Relaxed structures: R3c BiAlO3(11-20) on F-43m SiGe(110)

1 cell of BiAlO3(11-20) on 2 of SiGe(110), with [1-10-1] along [001]; the film is strained by +3.4% and +2.3% in the plane and −1.3% along its normal. The learned potential PET-MAD placed the film on the substrate, for up to three pairs of terminations. DFT then relaxed up to 6 Å on each side of the interface, with the rest of the substrate held and the rest of the film rigid, and the same atoms of each slab alone.

The interface (14 Al, 14 Bi, 24 Ge, 4 H, 42 O and 24 Si atoms), relaxed in r2SCAN+rVV10:
122
Lattice="0 5.5305 0 -7.8213 0 0 0 0 56" pbc="T T F"
H -7.807 0.519 6.722
H -3.897 0.519 6.722
H -5.859 3.64 6.692
H -1.949 3.64 6.692
Si -7.814 1.399 7.929
Si -3.903 1.399 7.929
Ge -5.858 2.748 7.945
Ge -1.948 2.748 7.945
Ge -7.814 0.002 9.864
Ge -3.903 0.002 9.864
Si -5.86 4.153 9.864
Si -1.95 4.153 9.864
Si -7.819 1.384 11.817
Si -3.908 1.384 11.817
Ge -5.862 2.767 11.819
Ge -1.952 2.767 11.819
Ge -3.911 0 13.773
Ge 0 0 13.773
Si -5.866 4.148 13.773
Si -1.955 4.148 13.773
Si -3.911 1.383 15.728
Si 0 1.383 15.728
Ge -5.866 2.765 15.728
Ge -1.955 2.765 15.728
Ge -3.911 0 17.683
Ge 0 0 17.683
Si -5.866 4.148 17.683
Si -1.955 4.148 17.683
Si -3.911 1.383 19.639
Si 0 1.383 19.639
Ge -5.866 2.765 19.639
Ge -1.955 2.765 19.639
Ge -3.911 0 21.594
Ge 0 0 21.594
Si -5.866 4.148 21.594
Si -1.955 4.148 21.594
Si -3.911 1.383 23.549
Si 0 1.383 23.549
Ge -5.866 2.765 23.549
Ge -1.955 2.765 23.549
Si -5.867 4.147 25.51
Si -1.956 4.147 25.513
Ge -3.911 5.528 25.5
Ge -0.001 5.529 25.504
Si -3.909 1.379 27.451
Si -0.004 1.378 27.458
Ge -5.868 2.751 27.458
Ge -1.956 2.755 27.465
Si -5.87 4.14 29.398
Si -1.952 4.13 29.42
Ge -3.91 5.528 29.388
Ge -0.003 5.529 29.399
O -5.875 3.306 30.832
O -1.938 3.299 30.859
Bi -7.812 1.286 31.921
Bi -3.911 1.282 31.895
Al -5.867 4.28 32.336
Al -1.971 4.287 32.361
O -7.817 4.551 32.433
O -3.892 4.567 32.368
O -5.842 0.506 32.99
O -1.947 0.543 32.958
O -5.798 3.085 33.618
O -1.936 3.144 33.714
Al -5.894 1.498 34.706
Al -1.925 1.475 34.711
O -7.785 1.612 34.689
O -3.854 1.614 34.839
Bi -4.018 3.858 34.829
Bi -0.068 3.86 34.841
O -1.732 0.036 35.921
O -5.828 0.173 36.054
O -5.833 2.913 36.059
O -1.741 2.774 36.203
O -3.856 4.386 37.183
Bi -4.126 1.134 37.378
Bi -0.218 1.129 37.358
Al -5.888 4.21 37.373
Al -1.98 4.211 37.372
O -7.77 4.374 37.548
O -1.977 0.29 38.543
O -5.614 2.815 38.618
O -5.611 0.063 38.763
O -1.964 3.052 38.84
O -7.766 1.62 39.825
Al -5.891 1.445 40.014
Al -1.977 1.444 40.015
Bi -4.128 3.894 40
Bi -0.215 3.899 40.02
O -3.859 1.608 40.19
O -5.888 3.055 41.185
O -1.703 0.05 41.26
O -1.7 2.829 41.405
O -5.875 0.287 41.481
O -3.856 4.386 42.467
Bi -0.218 1.129 42.642
Bi -4.126 1.134 42.662
Al -5.888 4.21 42.657
Al -1.98 4.211 42.656
O -7.77 4.374 42.833
O -1.977 0.29 43.827
O -5.691 2.898 43.953
O -5.585 0.088 44.064
O -1.989 3.054 44.12
O -7.712 1.542 44.963
Bi -7.793 3.772 45.115
Bi -4.02 3.871 45.248
Al -1.974 1.404 45.325
Al -5.843 1.35 45.43
O -3.864 1.663 45.517
O -1.359 2.721 46.564
O -6.047 2.977 46.559
O -1.699 0.153 46.743
O -6.122 0.251 46.909
O -3.579 3.956 47.458
Al -1.796 3.972 47.787
Al -6.248 4.247 47.858
Bi -0.312 1.231 47.997
O -0.149 4.481 48.345
Bi -4.101 2.189 48.546
O -2.069 2.645 49.066
O -5.466 3.581 49.266

The strained slab of R3c BiAlO3(11-20) alone (14 Al, 14 Bi and 42 O atoms), relaxed in r2SCAN+rVV10:
70
Lattice="0 5.5305 0 -7.8213 0 0 0 0 32" pbc="T T F"
O -6.092 3.679 6.682
O -1.624 3.748 6.715
Bi -7.792 2.57 7.002
O -3.89 4.539 8.156
Al -5.768 4.219 8.338
Al -2.054 4.302 8.317
Bi -3.93 1.187 8.466
O -7.69 3.994 8.637
O -1.966 0.361 9.194
O -5.732 0.234 9.345
O -5.508 2.843 9.495
O -2.047 3.061 9.646
Al -1.847 1.396 10.737
Al -5.97 1.428 10.754
O -3.791 1.496 10.794
O -7.792 1.653 10.75
Bi -0.149 3.847 10.81
Bi -3.98 3.791 10.897
O -1.711 0.036 12.032
O -5.787 2.939 12.023
O -5.86 0.216 12.205
O -1.833 2.796 12.187
O -3.859 4.344 13.243
Bi -4.13 1.092 13.438
Bi -0.221 1.087 13.418
Al -5.891 4.168 13.434
Al -1.984 4.169 13.432
O -7.774 4.332 13.609
O -1.98 0.248 14.604
O -5.617 2.773 14.678
O -5.614 0.021 14.824
O -1.967 3.01 14.9
O -7.77 1.578 15.885
Al -5.894 1.403 16.074
Al -1.981 1.403 16.076
Bi -4.132 3.852 16.06
Bi -0.219 3.857 16.08
O -3.863 1.566 16.251
O -5.891 3.013 17.246
O -1.707 0.008 17.32
O -5.878 0.245 17.542
O -1.703 2.786 17.466
O -3.859 4.344 18.527
Bi -4.13 1.092 18.722
Bi -0.221 1.087 18.702
Al -5.891 4.168 18.718
Al -1.984 4.169 18.716
O -7.774 4.332 18.893
O -1.98 0.248 19.888
O -5.694 2.856 20.014
O -5.588 0.046 20.125
O -1.992 3.012 20.181
O -7.716 1.5 21.023
Bi -7.797 3.73 21.176
Bi -4.024 3.829 21.308
Al -1.978 1.362 21.386
Al -5.847 1.308 21.491
O -3.867 1.621 21.578
O -1.363 2.679 22.625
O -6.05 2.935 22.62
O -1.703 0.111 22.804
O -6.126 0.209 22.969
O -3.582 3.914 23.519
Al -1.799 3.93 23.847
Al -6.252 4.205 23.918
Bi -0.316 1.189 24.058
O -0.152 4.439 24.405
Bi -4.104 2.147 24.607
O -2.072 2.603 25.127
O -5.47 3.539 25.327

The interface (14 Al, 14 Bi, 24 Ge, 4 H, 42 O and 24 Si atoms), relaxed in r2SCAN+rVV10:
122
Lattice="0 5.5305 0 -7.8213 0 0 0 0 56" pbc="T T F"
H -7.807 0.519 6.708
H -3.897 0.519 6.708
H -5.859 3.64 6.678
H -1.949 3.64 6.678
Si -7.814 1.399 7.916
Si -3.903 1.399 7.916
Ge -5.858 2.748 7.931
Ge -1.948 2.748 7.931
Si -5.86 4.153 9.85
Si -1.95 4.153 9.85
Ge -7.814 0.002 9.851
Ge -3.903 0.002 9.851
Si -7.819 1.384 11.803
Si -3.908 1.384 11.803
Ge -5.862 2.767 11.805
Ge -1.952 2.767 11.805
Ge -3.911 0 13.759
Ge 0 0 13.759
Si -5.866 4.148 13.759
Si -1.955 4.148 13.759
Si -3.911 1.383 15.715
Si 0 1.383 15.715
Ge -5.866 2.765 15.715
Ge -1.955 2.765 15.715
Ge -3.911 0 17.67
Ge 0 0 17.67
Si -5.866 4.148 17.67
Si -1.955 4.148 17.67
Si -3.911 1.383 19.625
Si 0 1.383 19.625
Ge -5.866 2.765 19.625
Ge -1.955 2.765 19.625
Ge -3.911 0 21.581
Ge 0 0 21.581
Si -5.866 4.148 21.581
Si -1.955 4.148 21.581
Si -3.911 1.383 23.536
Si 0 1.383 23.536
Ge -5.866 2.765 23.536
Ge -1.955 2.765 23.536
Si -5.876 4.145 25.496
Si -1.967 4.146 25.498
Ge -3.921 5.528 25.489
Ge -0.011 5.526 25.486
Si -3.926 1.375 27.443
Si -0.02 1.376 27.436
Ge -5.884 2.749 27.444
Ge -1.973 2.752 27.45
Ge -3.934 0.002 29.389
Si -5.885 4.142 29.381
Si -1.989 4.131 29.401
Ge -0.028 5.522 29.369
O -5.887 3.299 30.812
O -2.001 3.288 30.836
Bi -3.947 1.303 31.912
Bi -0.04 1.314 31.856
Al -5.965 4.24 32.328
Al -1.962 4.239 32.356
O -3.936 4.581 32.439
O -0.046 4.562 32.358
O -5.923 0.503 32.906
O -1.965 0.526 32.892
O -5.879 3.101 33.645
O -1.99 3.123 33.719
Al -5.89 1.543 34.621
Al -2.023 1.523 34.639
O -3.93 1.16 34.651
O -0.03 1.237 34.78
Bi -3.996 4.382 34.767
Bi -0.058 4.463 34.863
O -1.978 5.255 35.824
O -5.848 5.347 35.908
O -5.701 2.611 36.108
O -2.031 2.469 36.253
O -7.813 3.908 37.177
Bi -4.175 1.635 37.352
Bi -0.262 1.63 37.372
Al -5.937 4.083 37.366
Al -2.024 4.084 37.367
O -3.906 3.921 37.543
O -5.934 2.474 38.538
O -1.75 5.479 38.612
O -1.746 2.7 38.758
O -5.921 5.242 38.834
O -3.902 1.143 39.819
Al -5.935 1.319 40.009
Al -2.027 1.318 40.008
Bi -4.173 4.395 40.014
Bi -0.264 4.4 39.994
O -7.817 1.155 40.185
O -2.023 5.239 41.18
O -5.66 2.714 41.254
O -5.657 5.466 41.4
O -2.011 2.477 41.476
O -7.813 3.908 42.461
Bi -4.175 1.635 42.636
Al -5.937 4.083 42.65
Bi -0.262 1.63 42.656
Al -2.024 4.084 42.651
O -3.906 3.921 42.827
O -5.934 2.474 43.822
O -1.857 5.42 43.934
O -1.762 2.687 44.025
O -5.896 5.23 44.151
O -3.871 1.156 45.034
Bi -3.976 4.488 45.123
Al -5.929 1.326 45.297
Bi -0.23 4.455 45.286
O -7.819 1.148 45.421
Al -1.981 1.384 45.363
O -5.468 2.705 46.445
O -2.03 5.331 46.552
O -5.596 0.123 46.797
O -2.133 2.545 46.776
O -7.598 4.005 47.478
Al -5.806 4.055 47.665
Al -2.296 4.054 47.779
Bi -4.327 1.717 48.025
O -4.026 4.04 48.105
Bi -0.26 2.136 48.432
O -6.017 2.722 49.005
O -1.599 3.463 49.28

The strained slab of R3c BiAlO3(11-20) alone (14 Al, 14 Bi and 42 O atoms), relaxed in r2SCAN+rVV10:
70
Lattice="0 5.5305 0 -7.8213 0 0 0 0 32" pbc="T T F"
O -5.52 3.571 6.731
O -2.11 2.839 7.027
Bi -4.187 2.262 7.608
O -0.124 4.199 7.926
Bi -0.437 1.852 8.013
Al -6.211 4.203 8.222
Al -1.906 4.201 8.348
O -3.698 4.145 8.536
O -1.717 0.29 9.195
O -6.026 2.709 9.248
O -5.934 5.493 9.44
O -1.566 2.873 9.594
O -3.911 1.293 10.607
Al -5.899 1.532 10.643
Al -2.023 1.471 10.721
Bi -4.147 4.606 10.713
Bi -0.054 4.63 10.885
O -7.793 1.3 10.957
O -1.98 5.354 11.847
O -5.68 2.82 11.99
O -5.787 0.022 12.064
O -2.033 2.586 12.23
O -7.815 4.045 13.172
Bi -4.177 1.772 13.347
Bi -0.264 1.767 13.367
Al -5.939 4.221 13.361
Al -2.026 4.221 13.363
O -3.908 4.058 13.538
O -5.936 2.611 14.533
O -1.752 0.086 14.607
O -1.748 2.837 14.753
O -5.923 5.379 14.829
O -3.904 1.28 15.814
Al -5.936 1.456 16.005
Al -2.029 1.455 16.003
Bi -4.175 4.532 16.009
Bi -0.266 4.537 15.989
O -7.819 1.292 16.18
O -5.662 2.851 17.25
O -2.025 5.376 17.175
O -5.659 0.072 17.395
O -2.013 2.614 17.471
O -7.815 4.045 18.456
Bi -4.177 1.772 18.631
Al -5.939 4.221 18.645
Al -2.026 4.221 18.647
Bi -0.264 1.767 18.651
O -3.908 4.058 18.822
O -5.936 2.611 19.817
O -1.859 0.027 19.93
O -1.763 2.824 20.021
O -5.897 5.367 20.146
O -3.873 1.293 21.03
Bi -3.978 4.625 21.118
Al -5.931 1.463 21.293
Bi -0.232 4.592 21.282
O -7.821 1.285 21.416
Al -1.983 1.521 21.358
O -5.47 2.842 22.44
O -2.032 5.468 22.548
O -5.598 0.26 22.792
O -2.135 2.682 22.771
O -7.6 4.142 23.474
Al -5.808 4.192 23.66
Al -2.298 4.191 23.774
Bi -4.329 1.855 24.021
O -4.028 4.177 24.101
Bi -0.262 2.273 24.428
O -6.019 2.859 25.001
O -1.601 3.6 25.276

The interface (14 Al, 14 Bi, 24 Ge, 4 H, 42 O and 24 Si atoms), relaxed in r2SCAN+rVV10:
122
Lattice="0 5.5305 0 -7.8213 0 0 0 0 56" pbc="T T F"
H -7.807 0.519 6.718
H -3.897 0.519 6.718
H -5.859 3.64 6.688
H -1.949 3.64 6.688
Si -7.814 1.399 7.926
Si -3.903 1.399 7.926
Ge -5.858 2.748 7.941
Ge -1.948 2.748 7.941
Ge -7.814 0.002 9.861
Ge -3.903 0.002 9.861
Si -5.86 4.153 9.86
Si -1.95 4.153 9.86
Si -7.819 1.384 11.813
Si -3.908 1.384 11.813
Ge -5.862 2.767 11.815
Ge -1.952 2.767 11.815
Ge -3.911 0 13.769
Ge 0 0 13.769
Si -5.866 4.148 13.769
Si -1.955 4.148 13.769
Si -3.911 1.383 15.724
Si 0 1.383 15.724
Ge -5.866 2.765 15.724
Ge -1.955 2.765 15.724
Ge -3.911 0 17.68
Ge 0 0 17.68
Si -5.866 4.148 17.68
Si -1.955 4.148 17.68
Si -3.911 1.383 19.635
Si 0 1.383 19.635
Ge -5.866 2.765 19.635
Ge -1.955 2.765 19.635
Ge -3.911 0 21.59
Ge 0 0 21.59
Si -5.866 4.148 21.59
Si -1.955 4.148 21.59
Si -3.911 1.383 23.546
Si 0 1.383 23.546
Ge -5.866 2.765 23.546
Ge -1.955 2.765 23.546
Ge -0.038 0.032 25.547
Si -5.897 4.192 25.461
Ge -3.875 5.495 25.459
Si -1.928 4.103 25.557
Si -3.908 1.42 27.326
Ge -5.879 2.734 27.32
Si -7.815 1.346 27.593
Ge -1.951 2.813 27.63
Ge -4.071 0.15 29.281
Si -5.735 3.911 29.344
Si -2.144 4.336 29.605
Ge -7.671 5.332 29.559
O -2.7 3.582 30.98
O -6.908 0.639 31.088
Bi -5.009 1.927 31.226
O -0.658 4.487 32.247
O -4.884 4.72 32.41
Bi -0.875 2.368 32.516
Al -3.135 4.533 32.514
Al -6.699 4.81 32.488
O -6.793 3.09 33.397
O -2.667 0.437 33.508
O -2.658 3.215 33.623
O -6.768 0.38 33.883
O -4.755 1.772 34.905
O -0.845 1.798 34.934
Al -2.934 1.943 34.916
Al -6.655 2.006 34.881
Bi -1.069 5.082 34.886
Bi -4.988 5.103 35.03
O -2.814 0.389 36.111
O -6.51 3.369 36.164
O -6.518 0.607 36.372
O -2.83 3.136 36.375
O -0.831 4.56 37.376
Bi -5.014 2.287 37.551
Bi -1.101 2.282 37.571
Al -6.776 4.735 37.565
Al -2.863 4.736 37.566
O -4.745 4.572 37.742
O -6.773 3.126 38.737
O -2.589 0.601 38.811
O -6.761 0.363 39.033
O -2.586 3.352 38.957
O -4.741 1.795 40.018
Al -6.774 1.971 40.208
Al -2.866 1.97 40.207
Bi -5.012 5.047 40.213
Bi -1.103 5.052 40.193
O -0.835 1.807 40.384
O -2.863 0.36 41.379
O -6.5 3.366 41.453
O -6.496 0.587 41.599
O -2.85 3.129 41.675
O -0.831 4.56 42.66
Bi -5.014 2.287 42.835
Al -6.776 4.735 42.849
Bi -1.101 2.282 42.855
Al -2.863 4.736 42.85
O -4.745 4.572 43.026
O -6.773 3.126 44.021
O -2.559 0.574 44.11
O -2.563 3.35 44.245
O -6.805 0.344 44.332
O -4.731 1.845 45.191
Bi -4.976 5.124 45.445
Bi -1.053 5.124 45.414
Al -2.878 1.952 45.473
Al -6.726 2.088 45.598
O -0.821 1.816 45.761
O -2.928 0.342 46.688
O -6.515 3.561 46.693
O -6.286 0.784 46.9
O -2.984 3.011 46.949
Al -6.775 4.918 47.839
O -0.699 5.031 48.089
Bi -1.273 2.647 48.298
Al -2.463 5.406 48.355
Bi -4.522 2.758 48.68
O -5.641 4.528 49.087
O -2.597 1.317 49.305
O -2.815 3.957 49.281

The strained slab of R3c BiAlO3(11-20) alone (14 Al, 14 Bi and 42 O atoms), relaxed in r2SCAN+rVV10:
70
Lattice="0 5.5305 0 -7.8213 0 0 0 0 32" pbc="T T F"
O -6.599 1.308 6.923
O -6.759 3.948 6.91
O -1.645 4.632 7.202
Bi -0.67 2.796 7.584
Bi -5.248 2.638 7.841
Al -6.395 5.399 7.844
O -4.638 5.047 8.098
Al -2.893 4.922 8.363
O -6.893 3.024 9.226
O -2.447 0.774 9.341
O -6.824 0.339 9.527
O -2.64 3.532 9.469
O -4.759 1.817 10.457
Al -2.846 2.103 10.603
Al -6.785 1.979 10.716
Bi -4.974 5.135 10.795
Bi -1.072 5.152 10.757
O -0.816 1.836 11.027
O -2.906 0.351 11.88
O -6.477 3.374 11.958
O -6.48 0.598 12.095
O -2.874 3.128 12.186
O -0.836 4.582 13.171
Bi -5.019 2.308 13.346
Bi -1.106 2.304 13.366
Al -6.782 4.757 13.36
Al -2.868 4.758 13.361
O -4.75 4.594 13.537
O -6.779 3.147 14.531
O -2.594 0.622 14.606
O -6.766 0.385 14.828
O -2.591 3.374 14.752
O -4.747 1.817 15.813
Al -6.779 1.993 16.003
Al -2.871 1.992 16.002
Bi -5.017 5.069 16.008
Bi -1.109 5.074 15.988
O -0.84 1.829 16.178
O -2.868 0.382 17.174
O -6.505 3.388 17.248
O -6.502 0.609 17.393
O -2.855 3.15 17.47
O -0.836 4.582 18.455
Bi -5.019 2.308 18.63
Bi -1.106 2.304 18.65
Al -6.782 4.757 18.644
Al -2.868 4.758 18.645
O -4.75 4.594 18.82
O -6.779 3.147 19.816
O -2.565 0.596 19.904
O -2.568 3.372 20.039
O -6.81 0.366 20.127
O -4.736 1.866 20.985
Bi -4.981 5.145 21.239
Bi -1.058 5.146 21.209
Al -2.883 1.973 21.267
Al -6.731 2.109 21.393
O -0.826 1.837 21.556
O -2.933 0.363 22.483
O -6.521 3.582 22.487
O -6.291 0.805 22.695
O -2.989 3.033 22.744
Al -6.781 4.94 23.633
O -0.705 5.053 23.884
Bi -1.278 2.668 24.093
Al -2.469 5.428 24.15
Bi -4.528 2.78 24.475
O -5.646 4.55 24.882
O -2.602 1.338 25.099
O -2.82 3.978 25.076
